Relaxed structures from a DFT study of Ni on Al's site in AlN (P63mc)

They can include metastable forms and reference structures, such as a clean host or a free molecule. Learned potentials proposed many of the starting structures, and made any amorphous part.

A periodic cell (Al79N80Ni, net moment 3 μB), relaxed in HSE06:
160
Lattice="-12.4285 0 0 6.2142 -5.3817 9.9579 -1.5536 13.4542 0" pbc="T T T"
Al -12.436 1.797 0.006
Al -9.314 1.797 0.005
Al -6.213 1.795 0
Al -3.109 1.795 0.001
Al -10.875 4.483 0
Al -7.766 4.486 0
Al -4.661 4.485 0
Al -1.555 4.486 0
Al -12.428 7.173 0
Al -9.321 7.173 0
Al -6.214 7.176 0
Al -3.108 7.174 0
Al -10.876 9.858 0.005
Al -7.769 9.867 0
Al -4.66 9.867 0
Al -1.552 9.858 0.005
Ni -12.429 12.557 0
Al -9.316 12.563 0.005
Al -6.214 12.558 0.001
Al -3.113 12.563 0.006
N -10.875 -0.897 1.945
N -7.765 -0.897 1.903
N -4.66 -0.897 1.901
N -1.556 -0.896 1.904
N -9.319 1.795 1.903
N -6.214 1.793 1.901
N -3.107 1.794 1.902
N -0.002 1.796 1.904
N -10.875 4.484 1.901
N -7.767 4.484 1.901
N -4.66 4.484 1.901
N -1.554 4.485 1.901
N -9.321 7.174 1.901
N -6.214 7.175 1.901
N -3.107 7.174 1.901
N 0 7.175 1.901
N -10.874 9.863 1.903
N -7.768 9.866 1.901
N -4.66 9.867 1.901
N -1.554 9.863 1.903
Al -10.875 0.905 2.492
Al -7.767 0.897 2.493
Al -4.661 0.897 2.491
Al -1.554 0.897 2.493
Al -9.321 3.589 2.49
Al -6.214 3.587 2.489
Al -3.107 3.588 2.49
Al -0.001 3.59 2.491
Al -10.875 6.278 2.49
Al -7.767 6.278 2.489
Al -4.661 6.278 2.489
Al -1.554 6.278 2.49
Al -9.32 8.968 2.49
Al -6.214 8.97 2.488
Al -3.108 8.968 2.489
Al 0 8.968 2.492
Al -10.868 11.656 2.492
Al -7.766 11.66 2.491
Al -4.662 11.66 2.491
Al -1.561 11.656 2.492
N -9.319 -1.795 4.393
N -6.214 -1.793 4.391
N -3.108 -1.793 4.391
N -0.003 -1.795 4.393
N -7.768 0.897 4.393
N -4.661 0.897 4.391
N -1.554 0.897 4.393
N 1.553 0.9 4.394
N -9.322 3.589 4.39
N -6.214 3.587 4.389
N -3.107 3.588 4.39
N -0.001 3.589 4.392
N -7.768 6.278 4.389
N -4.66 6.278 4.389
N -1.553 6.279 4.39
N 1.553 6.279 4.39
N -9.322 8.969 4.389
N -6.214 8.97 4.389
N -3.107 8.969 4.389
N 0 8.969 4.392
Al -7.767 -0.897 4.981
Al -4.661 -0.897 4.98
Al -1.555 -0.897 4.981
Al 1.553 -0.897 4.976
Al -9.321 1.795 4.981
Al -6.214 1.794 4.98
Al -3.108 1.794 4.98
Al -0.001 1.795 4.981
Al -7.767 4.484 4.977
Al -4.661 4.484 4.977
Al -1.554 4.485 4.98
Al 1.554 4.485 4.98
Al -9.322 7.176 4.977
Al -6.214 7.176 4.974
Al -3.107 7.176 4.977
Al 0 7.175 4.98
Al -7.769 9.867 4.977
Al -4.66 9.867 4.977
Al -1.554 9.865 4.981
Al 1.554 9.865 4.98
N -6.216 -3.588 6.877
N -3.105 -3.588 6.877
N 0 -3.588 6.881
N 3.107 -3.589 6.881
N -7.767 -0.897 6.881
N -4.66 -0.898 6.881
N -1.554 -0.897 6.881
N 1.554 -0.897 6.878
N -6.214 1.793 6.881
N -3.107 1.793 6.881
N 0 1.794 6.881
N 3.108 1.794 6.881
N -7.767 4.483 6.876
N -4.661 4.483 6.876
N -1.554 4.485 6.881
N 1.554 4.485 6.881
N -9.322 7.176 6.876
N -6.214 7.175 6.874
N -3.106 7.176 6.876
N 0 7.175 6.88
Al -6.214 -1.795 7.469
Al -3.107 -1.795 7.469
Al 0 -1.794 7.468
Al 3.107 -1.794 7.468
Al -7.768 0.897 7.469
Al -4.661 0.896 7.469
Al -1.554 0.897 7.469
Al 1.554 0.897 7.468
Al -6.214 3.587 7.468
Al -3.108 3.588 7.469
Al 0 3.589 7.47
Al 3.108 3.588 7.469
Al -7.767 6.279 7.46
Al -4.661 6.279 7.46
Al -1.554 6.279 7.469
Al 1.554 6.279 7.469
Al -6.214 8.969 7.46
Al -3.107 8.969 7.468
Al 0 8.969 7.469
Al 3.107 8.969 7.468
N -1.551 -4.483 9.37
N 1.553 -4.484 9.37
N 4.658 -4.483 9.37
N -4.661 -4.445 9.356
N -6.217 -1.792 9.37
N -3.105 -1.792 9.37
N 0.001 -1.793 9.369
N 3.106 -1.793 9.369
N -4.661 0.895 9.37
N -1.553 0.897 9.37
N 1.553 0.897 9.369
N 4.66 0.897 9.37
N -6.214 3.584 9.369
N -3.106 3.585 9.37
N 0 3.589 9.37
N 3.106 3.585 9.37
N -7.802 6.259 9.356
N -4.627 6.259 9.356
N -1.552 6.28 9.37
N 1.551 6.28 9.37

A periodic cell (Al79N80Ni, charge +1, net moment 2 μB), relaxed in HSE06:
160
Lattice="-12.4285 0 0 6.2142 -5.3817 9.9579 -1.5536 13.4542 0" pbc="T T T"
Al -12.458 1.811 0.008
Al -9.292 1.811 0.009
Al -6.206 1.801 0.001
Al -3.116 1.801 0.001
Al -10.874 4.486 0
Al -7.763 4.49 0.001
Al -4.661 4.488 0.004
Al -1.559 4.488 0
Al -12.429 7.164 0
Al -9.318 7.169 0
Al -6.214 7.175 0.003
Al -3.11 7.17 0.001
Al -10.875 9.832 0.009
Al -1.554 9.832 0.009
Al -7.765 9.864 0.001
Al -4.663 9.864 0.001
Al -9.294 12.575 0.008
Al -3.135 12.575 0.008
N -10.875 -0.895 1.873
N -7.757 -0.892 1.899
N -4.66 -0.894 1.899
N -1.564 -0.892 1.899
N -9.311 1.802 1.899
N -6.212 1.796 1.9
N -3.109 1.796 1.9
N -0.009 1.802 1.899
N -10.874 4.483 1.901
N -7.764 4.487 1.902
N -4.661 4.486 1.904
N -1.556 4.486 1.9
N -9.319 7.171 1.902
N -6.213 7.176 1.906
N -3.109 7.173 1.903
N 0 7.171 1.9
N -10.872 9.854 1.901
N -7.767 9.866 1.903
N -4.66 9.867 1.903
N -1.555 9.854 1.9
Al -7.759 0.903 2.495
Al -4.66 0.9 2.492
Al -1.562 0.903 2.495
Al -10.875 0.953 2.469
Al -9.317 3.6 2.493
Al -6.212 3.59 2.493
Al -3.109 3.59 2.492
Al -0.004 3.6 2.492
Al -10.874 6.277 2.491
Al -7.765 6.278 2.493
Al -4.662 6.277 2.494
Al -1.555 6.278 2.492
Al -9.312 8.959 2.493
Al -6.214 8.968 2.492
Al -3.116 8.96 2.493
Al 0 8.958 2.494
Al -10.827 11.633 2.468
Al -1.601 11.633 2.469
Al -7.757 11.658 2.492
Al -4.671 11.658 2.492
N -9.331 -1.788 4.361
N -6.215 -1.794 4.391
N -3.106 -1.794 4.391
N 0.009 -1.788 4.362
N -7.767 0.898 4.389
N -4.661 0.897 4.391
N -1.555 0.898 4.389
N 1.553 0.888 4.362
N -9.322 3.588 4.391
N -6.214 3.589 4.396
N -3.108 3.588 4.393
N 0.001 3.588 4.389
N -7.768 6.279 4.399
N -4.661 6.28 4.399
N -1.554 6.279 4.393
N 1.554 6.279 4.392
N -9.322 8.971 4.393
N -6.214 8.97 4.397
N -3.107 8.971 4.393
N 0 8.968 4.389
Al -7.767 -0.893 4.973
Al -4.661 -0.895 4.981
Al -1.555 -0.893 4.974
Al 1.553 -0.895 4.979
Al -9.319 1.794 4.974
Al -6.212 1.794 4.981
Al -3.109 1.795 4.981
Al -0.003 1.795 4.974
Al -7.768 4.483 4.981
Al -4.66 4.483 4.98
Al -1.554 4.484 4.981
Al 1.553 4.485 4.98
Al -9.324 7.175 4.98
Al -6.214 7.175 4.976
Al -3.105 7.175 4.98
Al 0 7.173 4.98
Al -7.768 9.868 4.98
Al -4.66 9.868 4.98
Al -1.551 9.865 4.973
Al 1.55 9.865 4.973
N -6.213 -3.589 6.887
N -3.108 -3.589 6.887
N 0.001 -3.582 6.872
N 3.106 -3.583 6.871
N -7.772 -0.9 6.872
N -4.66 -0.898 6.88
N -1.549 -0.899 6.872
N 1.554 -0.896 6.871
N -6.215 1.791 6.881
N -3.106 1.792 6.88
N 0.004 1.791 6.872
N 3.104 1.791 6.873
N -7.768 4.484 6.888
N -4.661 4.485 6.889
N -1.553 4.484 6.881
N 1.554 4.485 6.88
N -9.32 7.176 6.887
N -6.214 7.175 6.894
N -3.108 7.176 6.888
N 0 7.177 6.88
Al -7.77 6.277 7.45
Al -6.215 -1.789 7.466
Al -3.105 -1.789 7.466
Al 0.001 -1.791 7.469
Al 3.105 -1.792 7.469
Al -7.77 0.895 7.465
Al -4.66 0.896 7.469
Al -1.551 0.897 7.465
Al 1.553 0.897 7.47
Al -6.214 3.581 7.469
Al -3.103 3.584 7.469
Al 0.001 3.585 7.468
Al 3.103 3.584 7.467
Al -4.658 6.277 7.45
Al -1.55 6.276 7.467
Al 1.55 6.276 7.467
Al -6.214 8.971 7.451
Al -3.102 8.974 7.466
Al 0 8.972 7.464
Al 3.102 8.974 7.466
N -4.661 -4.458 9.391
N -1.547 -4.48 9.368
N 1.553 -4.483 9.365
N 4.654 -4.48 9.367
N -6.216 -1.791 9.367
N -3.105 -1.791 9.368
N 0.001 -1.791 9.368
N 3.105 -1.791 9.367
N -4.659 0.896 9.369
N -1.551 0.897 9.366
N 1.552 0.897 9.369
N 4.658 0.897 9.366
N -6.215 3.581 9.371
N -3.105 3.586 9.37
N 0 3.587 9.369
N 3.105 3.585 9.368
N -7.79 6.265 9.389
N -4.639 6.266 9.391
N -1.552 6.277 9.369
N 1.553 6.277 9.368
Ni -6.215 7.175 9.901
Al 0 7.178 9.956

A periodic cell (Al79N80Ni, charge -2, net moment 1 μB), relaxed in HSE06:
160
Lattice="-12.4285 0 0 6.2142 -5.3817 9.9579 -1.5536 13.4542 0" pbc="T T T"
Al -12.42 1.784 0.002
Al -9.341 1.767 0.004
Al -12.429 7.175 -0.001
Al -9.318 7.163 0.001
Al -10.88 9.876 -0.001
Al -9.358 12.553 0.004
Al -6.215 12.562 0.005
Ni -12.341 12.612 0.092
N -7.757 -0.897 1.915
N -4.659 -0.893 1.908
N -1.56 -0.895 1.911
N -9.315 1.805 1.916
N -6.214 1.792 1.9
N -3.108 1.795 1.902
N -0.006 1.805 1.915
N -10.876 4.485 1.903
N -7.761 4.487 1.899
N -4.661 4.483 1.894
N -1.558 4.488 1.902
N -9.318 7.167 1.901
N -6.211 7.176 1.891
N -3.11 7.169 1.898
N 0 7.173 1.902
N -10.871 9.855 1.909
N -7.767 9.865 1.899
N -4.661 9.868 1.898
N -1.556 9.857 1.908
N -10.874 -0.896 2.148
Al -10.873 0.888 2.491
Al -7.776 0.891 2.489
Al -4.661 0.897 2.489
Al -1.546 0.893 2.489
Al -9.319 3.588 2.486
Al -6.214 3.583 2.483
Al -3.106 3.587 2.487
Al -0.002 3.588 2.49
Al -10.876 6.277 2.488
Al -7.763 6.279 2.486
Al -4.662 6.277 2.485
Al -1.554 6.281 2.488
Al -9.323 8.968 2.482
Al -6.213 8.972 2.481
Al -3.104 8.971 2.48
Al 0 8.977 2.488
Al -10.883 11.665 2.489
Al -7.769 11.663 2.487
Al -4.657 11.665 2.486
Al -1.544 11.665 2.486
N -9.292 -1.812 4.418
N -6.207 -1.794 4.389
N -3.113 -1.793 4.388
N -0.028 -1.81 4.416
N -7.766 0.899 4.397
N -4.66 0.897 4.393
N -1.555 0.899 4.398
N 1.553 0.933 4.421
N -9.319 3.599 4.389
N -6.213 3.584 4.379
N -3.106 3.588 4.386
N -0.004 3.6 4.397
N -7.763 6.279 4.38
N -4.662 6.275 4.379
N -1.554 6.279 4.386
N 1.553 6.279 4.387
N -9.318 8.963 4.38
N -6.213 8.968 4.378
N -3.11 8.963 4.378
N 0 8.966 4.394
Al 1.554 -0.897 4.912
Al -7.762 -0.901 4.984
Al -4.66 -0.901 4.984
Al -1.558 -0.901 4.984
Al -9.32 1.804 4.984
Al -6.215 1.794 4.981
Al -3.107 1.795 4.982
Al -0.001 1.802 4.985
Al -7.763 4.488 4.977
Al -4.663 4.483 4.975
Al -1.557 4.49 4.986
Al 1.557 4.489 4.984
Al -9.317 7.175 4.977
Al -6.213 7.177 4.989
Al -3.11 7.176 4.975
Al 0 7.175 4.983
Al -7.769 9.864 4.973
Al -4.66 9.865 4.973
Al -1.56 9.861 4.981
Al 1.56 9.86 4.983
N -6.225 -3.585 6.856
N -3.098 -3.587 6.858
N 0.001 -3.595 6.882
N 3.106 -3.595 6.884
N -7.762 -0.894 6.885
N -4.66 -0.903 6.885
N -1.559 -0.894 6.885
N 1.553 -0.896 6.855
N -6.211 1.789 6.88
N -3.109 1.792 6.881
N -0.006 1.802 6.888
N 3.113 1.8 6.885
N -7.76 4.476 6.86
N -4.663 4.471 6.856
N -1.558 4.488 6.886
N 1.557 4.488 6.885
N -9.324 7.181 6.86
N -6.211 7.177 6.872
N -3.102 7.18 6.858
N 0 7.172 6.88
Al -6.215 -1.806 7.482
Al -3.107 -1.808 7.484
Al 0.004 -1.794 7.45
Al 3.103 -1.793 7.451
Al -7.766 0.898 7.471
Al -4.661 0.891 7.474
Al -1.556 0.897 7.472
Al 1.555 0.894 7.45
Al -6.213 3.592 7.472
Al -3.117 3.591 7.482
Al 0 3.597 7.476
Al 3.119 3.597 7.483
Al -7.765 6.279 7.503
Al -4.658 6.272 7.492
Al -1.563 6.287 7.486
Al 1.564 6.287 7.483
Al -6.217 8.975 7.491
Al -3.114 8.964 7.47
Al 0 8.966 7.472
Al 3.113 8.965 7.472
N -4.673 -4.3 9.309
N -7.901 6.199 9.318
N -4.511 6.175 9.309
N -1.546 -4.479 9.365
N 1.553 -4.478 9.372
N 4.65 -4.477 9.368
N -6.237 -1.773 9.377
N -3.088 -1.779 9.379
N 0.005 -1.794 9.36
N 3.101 -1.791 9.361
N -4.661 0.887 9.373
N -1.545 0.895 9.37
N 1.55 0.891 9.359
N 4.656 0.898 9.371
N -6.214 3.57 9.366
N -3.097 3.554 9.376
N 0.001 3.595 9.372
N 3.099 3.566 9.377
N -1.538 6.291 9.379
N 1.535 6.292 9.377
Al 1.552 -0.899 9.948
Al 0.003 1.8 9.948
Al -0.006 -3.591 9.952
Al 3.11 -3.589 9.953
Al -4.661 -0.916 9.954
Al -1.547 -0.899 9.954
Al 4.653 -0.893 9.955
Al 3.102 1.791 9.953
Al -1.565 4.495 9.952
Al 1.564 4.498 9.951
Al 4.669 4.511 9.955
Al 3.139 7.169 9.956

A periodic cell (Al79N80Ni, charge -1, net moment 2 μB), relaxed in HSE06:
160
Lattice="-12.4285 0 0 6.2142 -5.3817 9.9579 -1.5536 13.4542 0" pbc="T T T"
Al -12.43 1.793 0
Al -9.321 1.794 0.001
Al -6.214 1.797 0.001
Al -3.107 1.797 0.001
Al -10.877 4.483 0
Al -7.77 4.487 0.003
Al -4.659 4.486 0.003
Al -1.552 4.485 -0.001
Al -12.428 7.177 0.014
Al -9.324 7.175 0.001
Al -6.215 7.175 0.002
Al -3.105 7.175 0.001
Al -7.771 9.864 0.002
Al -4.658 9.864 0.002
Al -12.429 12.556 0.001
Al -9.323 12.556 0
Al -3.106 12.556 0.001
N -10.875 -0.898 1.902
N -7.768 -0.894 1.901
N -4.661 -0.897 1.891
N -1.553 -0.894 1.901
N -9.322 1.792 1.901
N -6.216 1.798 1.903
N -3.106 1.795 1.902
N 0.001 1.791 1.9
N -10.876 4.476 1.889
N -7.77 4.485 1.904
N -4.659 4.486 1.903
N -1.551 4.477 1.89
N -9.319 7.177 1.893
N -6.214 7.173 1.901
N -3.11 7.177 1.892
N 0.001 7.18 1.91
N -10.867 9.872 1.888
N -7.768 9.862 1.903
N -4.661 9.863 1.904
N -1.562 9.872 1.887
Al -10.875 0.896 2.492
Al -7.768 0.898 2.49
Al -4.661 0.895 2.482
Al -1.554 0.898 2.491
Al -9.326 3.588 2.497
Al -6.214 3.591 2.493
Al -3.103 3.589 2.496
Al 0 3.589 2.493
Al -10.871 6.272 2.509
Al -7.771 6.282 2.496
Al -4.657 6.282 2.496
Al -1.557 6.273 2.509
Al -9.326 8.967 2.492
Al -6.214 8.967 2.491
Al -3.103 8.967 2.492
Al -0.001 8.987 2.502
Al -10.873 11.659 2.495
Al -7.767 11.66 2.482
Al -4.662 11.66 2.482
Al -1.556 11.659 2.495
N -9.306 -1.768 4.393
N -6.212 -1.795 4.387
N -3.11 -1.793 4.387
N -0.017 -1.768 4.393
N -7.761 0.9 4.39
N -4.664 0.892 4.386
N -1.559 0.901 4.391
N 1.554 0.896 4.392
N -9.313 3.567 4.394
N -6.213 3.59 4.392
N -3.116 3.571 4.394
N 0 3.577 4.39
N -1.64 6.214 4.365
N 1.642 6.21 4.365
N -7.756 6.281 4.393
N -4.672 6.283 4.393
N -9.323 8.971 4.392
N -6.215 8.972 4.392
N -3.108 8.973 4.392
N -0.002 9.125 4.353
Al -7.76 -0.89 4.979
Al -4.662 -0.899 4.975
Al -1.561 -0.889 4.979
Al 1.553 -0.899 4.976
Al -9.318 1.787 4.98
Al -6.211 1.798 4.976
Al -3.113 1.791 4.979
Al -0.001 1.794 4.979
Al -7.772 4.486 4.976
Al -4.656 4.489 4.977
Al -1.554 4.486 4.981
Al 1.554 4.484 4.981
Al -9.329 7.165 4.978
Al -6.214 7.177 4.981
Al -3.098 7.167 4.978
Ni 0.002 7.204 4.964
Al -7.772 9.863 4.976
Al -4.658 9.865 4.977
Al -1.552 9.884 4.98
Al 1.55 9.883 4.979
N -6.214 -3.589 6.879
N -3.108 -3.588 6.88
N -0.004 -3.58 6.886
N 3.111 -3.581 6.885
N -7.763 -0.895 6.881
N -4.661 -0.898 6.878
N -1.557 -0.895 6.882
N 1.553 -0.897 6.88
N -6.213 1.794 6.877
N -3.11 1.789 6.881
N -0.001 1.791 6.882
N 3.11 1.788 6.882
N -7.767 4.483 6.88
N -4.661 4.485 6.88
N -1.555 4.476 6.886
N 1.555 4.475 6.886
N -9.318 7.175 6.884
N -6.214 7.177 6.883
N -3.11 7.176 6.885
N 0.001 7.174 6.994
Al -6.214 -1.797 7.466
Al -3.107 -1.795 7.468
Al -0.001 -1.793 7.47
Al 3.108 -1.793 7.467
Al -7.764 0.898 7.47
Al -4.663 0.896 7.47
Al -1.555 0.898 7.469
Al 1.553 0.896 7.468
Al -6.214 3.589 7.467
Al -3.106 3.587 7.466
Al 0 3.59 7.469
Al 3.106 3.586 7.466
Al -7.77 6.28 7.467
Al -4.658 6.281 7.467
Al -1.544 6.28 7.465
Al 1.544 6.279 7.466
Al -6.215 8.969 7.468
Al -3.103 8.967 7.467
Al 0 8.962 7.468
Al 3.102 8.966 7.466
N -4.661 -4.484 9.37
N -1.554 -4.483 9.371
N 1.553 -4.47 9.383
N 4.661 -4.484 9.37
N -6.214 -1.796 9.363
N -3.107 -1.794 9.367
N -0.002 -1.788 9.373
N 3.107 -1.789 9.368
N -4.663 0.896 9.368
N -1.555 0.897 9.369
N 1.553 0.897 9.368
N 4.664 0.898 9.368
N -6.214 3.587 9.367
N -3.109 3.584 9.365
N -0.001 3.586 9.373
N 3.108 3.584 9.365
N -7.765 6.28 9.367
N -4.663 6.28 9.368
N -1.566 6.271 9.382
N 1.565 6.27 9.382
Al 0 7.174 9.932
Al -4.659 4.485 9.955
Al 4.659 4.485 9.955

A periodic cell (Al79N80Ni, charge +1, net moment 2 μB), relaxed in HSE06:
160
Lattice="-12.4285 0 0 6.2142 -5.3817 9.9579 -1.5536 13.4542 0" pbc="T T T"
Al -12.458 1.811 0.009
Al -9.291 1.811 0.009
Al -6.206 1.801 0.001
Al -3.116 1.801 0.001
Al -10.874 4.485 0.001
Al -7.763 4.49 0.002
Al -4.661 4.488 0.004
Al -1.558 4.488 0.001
Al -12.429 7.164 0
Al -9.318 7.169 0
Al -6.214 7.175 0.003
Al -3.11 7.17 0.002
Al -10.875 9.832 0.009
Al -1.553 9.832 0.009
Al -7.765 9.863 0.002
Al -4.663 9.863 0.001
Al -9.293 12.575 0.009
Al -3.134 12.575 0.008
N -10.875 -0.895 1.874
N -7.756 -0.892 1.899
N -4.66 -0.895 1.899
N -1.563 -0.892 1.899
N -9.311 1.802 1.9
N -6.212 1.796 1.901
N -3.109 1.796 1.9
N -0.009 1.802 1.899
N -10.874 4.483 1.901
N -7.764 4.486 1.903
N -4.661 4.485 1.904
N -1.556 4.486 1.9
N -9.319 7.171 1.902
N -6.213 7.175 1.906
N -3.108 7.173 1.903
N 0 7.171 1.901
N -10.872 9.854 1.901
N -7.767 9.866 1.903
N -4.66 9.866 1.903
N -1.555 9.854 1.9
Al -7.759 0.903 2.495
Al -4.66 0.899 2.492
Al -1.562 0.903 2.495
Al -10.875 0.953 2.47
Al -9.316 3.6 2.493
Al -6.212 3.59 2.493
Al -3.109 3.59 2.493
Al -0.004 3.6 2.492
Al -10.874 6.277 2.491
Al -7.765 6.278 2.494
Al -4.661 6.277 2.494
Al -1.555 6.278 2.492
Al -9.312 8.959 2.493
Al -6.213 8.968 2.493
Al -3.115 8.96 2.493
Al 0 8.958 2.495
Al -10.827 11.633 2.468
Al -1.601 11.633 2.469
Al -7.757 11.658 2.492
Al -4.67 11.658 2.492
N -9.331 -1.788 4.361
N -6.215 -1.794 4.391
N -3.106 -1.794 4.391
N 0.009 -1.788 4.362
N -7.766 0.898 4.389
N -4.66 0.897 4.391
N -1.555 0.898 4.389
N 1.553 0.888 4.363
N -9.321 3.588 4.391
N -6.214 3.588 4.396
N -3.107 3.588 4.394
N 0.001 3.588 4.39
N -7.768 6.279 4.399
N -4.661 6.28 4.399
N -1.554 6.279 4.393
N 1.554 6.279 4.392
N -9.321 8.971 4.393
N -6.214 8.97 4.398
N -3.107 8.971 4.394
N 0 8.968 4.389
Al -7.767 -0.893 4.974
Al -4.66 -0.895 4.981
Al -1.554 -0.893 4.974
Al 1.553 -0.896 4.979
Al -9.318 1.794 4.974
Al -6.212 1.794 4.981
Al -3.109 1.795 4.981
Al -0.003 1.795 4.974
Al -7.768 4.483 4.981
Al -4.66 4.483 4.981
Al -1.554 4.484 4.981
Al 1.553 4.485 4.981
Al -9.323 7.175 4.98
Al -6.214 7.175 4.976
Al -3.105 7.175 4.981
Al 0 7.173 4.98
Al -7.768 9.867 4.98
Al -4.66 9.868 4.98
Al -1.551 9.865 4.973
Al 1.551 9.865 4.973
N -6.213 -3.589 6.887
N -3.107 -3.589 6.887
N 0.001 -3.583 6.873
N 3.107 -3.583 6.872
N -7.771 -0.9 6.872
N -4.66 -0.898 6.88
N -1.549 -0.899 6.873
N 1.554 -0.897 6.871
N -6.214 1.791 6.881
N -3.106 1.792 6.881
N 0.004 1.791 6.873
N 3.104 1.791 6.873
N -7.767 4.484 6.888
N -4.66 4.485 6.889
N -1.552 4.483 6.882
N 1.554 4.484 6.881
N -9.32 7.176 6.887
N -6.214 7.175 6.894
N -3.107 7.176 6.888
N 0.001 7.177 6.88
Al -6.215 -1.79 7.466
Al -3.105 -1.79 7.467
Al 0.002 -1.791 7.47
Al 3.106 -1.792 7.469
Al -7.77 0.895 7.465
Al -4.659 0.896 7.469
Al -1.551 0.896 7.465
Al 1.553 0.897 7.47
Al -6.214 3.581 7.469
Al -3.102 3.584 7.469
Al 0.001 3.585 7.468
Al 3.103 3.584 7.467
Al -7.77 6.276 7.45
Al -4.658 6.277 7.451
Al -1.549 6.276 7.467
Al 1.55 6.276 7.467
Al -6.214 8.971 7.451
Al -3.101 8.974 7.467
Al 0 8.972 7.464
Al 3.102 8.974 7.466
N -4.661 -4.459 9.392
N -1.547 -4.48 9.368
N 1.554 -4.484 9.365
N 4.654 -4.48 9.368
N -6.216 -1.791 9.367
N -3.104 -1.791 9.368
N 0.002 -1.791 9.368
N 3.105 -1.791 9.368
N -4.659 0.895 9.37
N -1.551 0.897 9.367
N 1.552 0.897 9.369
N 4.658 0.896 9.366
N -6.214 3.581 9.371
N -3.105 3.585 9.37
N 0 3.587 9.369
N 3.105 3.585 9.369
N -7.79 6.265 9.389
N -4.639 6.265 9.391
N -1.552 6.277 9.369
N 1.553 6.277 9.369
Ni -6.214 7.175 9.901
Al 0 7.178 9.957

A periodic cell (Al79N80Ni, charge -1, net moment 2 μB), relaxed in HSE06:
160
Lattice="-12.4285 0 0 6.2142 -5.3817 9.9579 -1.5536 13.4542 0" pbc="T T T"
Al -12.426 1.811 0
Al -9.325 1.81 -0.001
Al -1.561 4.492 -0.001
Al -12.429 7.175 -0.001
Al -9.318 7.168 0
Al -10.874 9.865 0.001
Al -1.553 9.868 0.001
Al -6.214 12.558 0.001
N -7.764 -0.898 1.904
N -4.66 -0.896 1.903
N -1.556 -0.897 1.905
N -9.317 1.801 1.905
N -6.214 1.792 1.899
N -3.107 1.794 1.9
N -0.003 1.802 1.907
N -10.875 4.485 1.9
N -7.763 4.487 1.901
N -4.661 4.483 1.898
N -1.557 4.487 1.902
N -9.318 7.169 1.902
N -6.212 7.175 1.897
N -3.11 7.171 1.901
N 0 7.172 1.902
N -10.873 9.856 1.906
N -7.767 9.865 1.9
N -4.66 9.866 1.9
N -1.555 9.857 1.906
N -10.874 -0.898 2.013
Al -10.875 0.889 2.488
Al -7.772 0.893 2.486
Al -4.661 0.896 2.488
Al -1.549 0.894 2.487
Al -9.32 3.588 2.487
Al -6.214 3.584 2.486
Al -3.107 3.586 2.488
Al -0.001 3.589 2.49
Al -10.875 6.277 2.488
Al -7.764 6.279 2.491
Al -4.662 6.277 2.49
Al -1.555 6.279 2.489
Al -9.322 8.968 2.486
Al -6.213 8.97 2.487
Al -3.106 8.969 2.486
Al 0 8.971 2.489
Al -10.884 11.66 2.486
Al -7.77 11.661 2.487
Al -4.658 11.662 2.487
Al -1.543 11.661 2.485
N -9.309 -1.803 4.402
N -6.211 -1.793 4.387
N -3.109 -1.793 4.388
N -0.012 -1.802 4.402
N -7.767 0.897 4.39
N -4.66 0.897 4.39
N -1.554 0.898 4.391
N 1.553 0.911 4.403
N -9.321 3.592 4.388
N -6.213 3.585 4.384
N -3.107 3.587 4.387
N -0.001 3.593 4.393
N -7.764 6.279 4.389
N -4.663 6.277 4.388
N -1.554 6.278 4.389
N 1.554 6.278 4.388
N -9.32 8.965 4.385
N -6.214 8.968 4.387
N -3.109 8.965 4.385
N 0 8.967 4.393
Al -7.767 -0.899 4.978
Al -4.66 -0.899 4.979
Al -1.554 -0.899 4.978
Al 1.554 -0.899 4.952
Al -9.321 1.797 4.979
Al -6.215 1.793 4.978
Al -3.107 1.793 4.979
Al 0 1.797 4.979
Al -7.765 4.484 4.977
Al -4.662 4.482 4.978
Al -1.556 4.486 4.981
Al 1.555 4.486 4.981
Al -9.319 7.175 4.979
Al -6.213 7.177 4.992
Al -3.109 7.175 4.979
Al 0 7.175 4.98
Al -7.769 9.866 4.975
Al -4.659 9.867 4.975
Al -1.557 9.863 4.98
Al 1.557 9.863 4.98
N -6.222 -3.583 6.865
N -3.099 -3.583 6.866
N 0 -3.592 6.881
N 3.107 -3.592 6.881
N -7.767 -0.895 6.879
N -4.66 -0.899 6.88
N -1.553 -0.894 6.879
N 1.554 -0.898 6.869
N -6.213 1.79 6.878
N -3.107 1.792 6.878
N -0.001 1.797 6.881
N 3.109 1.795 6.88
N -7.765 4.477 6.868
N -4.661 4.475 6.867
N -1.556 4.485 6.882
N 1.556 4.485 6.881
N -9.323 7.177 6.87
N -6.213 7.179 6.888
N -3.104 7.176 6.871
N 0 7.173 6.878
Al -6.216 -1.796 7.473
Al -3.105 -1.795 7.473
Al 0.002 -1.795 7.46
Al 3.106 -1.794 7.46
Al -7.768 0.897 7.469
Al -4.66 0.895 7.47
Al -1.553 0.898 7.468
Al 1.554 0.895 7.46
Al -6.214 3.588 7.471
Al -3.111 3.587 7.475
Al 0.001 3.591 7.471
Al 3.112 3.589 7.474
Al -7.77 6.273 7.487
Al -4.657 6.271 7.487
Al -1.557 6.281 7.474
Al 1.558 6.282 7.474
Al -6.214 8.986 7.479
Al -3.111 8.966 7.47
Al 0 8.967 7.469
Al 3.112 8.967 7.47
N -4.662 -4.33 9.331
N -7.854 6.214 9.343
N -4.571 6.21 9.343
N -1.555 -4.483 9.37
N 1.554 -4.483 9.37
N 4.661 -4.481 9.37
N -6.23 -1.768 9.37
N -3.091 -1.768 9.371
N 0.002 -1.795 9.365
N 3.104 -1.793 9.365
N -4.66 0.896 9.37
N -1.546 0.899 9.368
N 1.551 0.892 9.364
N 4.656 0.9 9.369
N -6.214 3.577 9.368
N -3.099 3.567 9.372
N 0.002 3.59 9.37
N 3.099 3.571 9.372
N -1.541 6.281 9.371
N 1.543 6.283 9.371
Ni -6.211 7.203 9.942
Al -0.004 -3.591 9.954
Al 3.11 -3.59 9.955
Al -4.661 -0.9 9.954
Al -1.545 -0.891 9.957
Al 1.552 -0.9 9.953
Al 0.003 1.797 9.954
Al 3.102 1.79 9.957
Al -1.557 4.486 9.954
Al 1.559 4.489 9.954
Al -3.115 7.164 9.956
Al 3.117 7.167 9.956
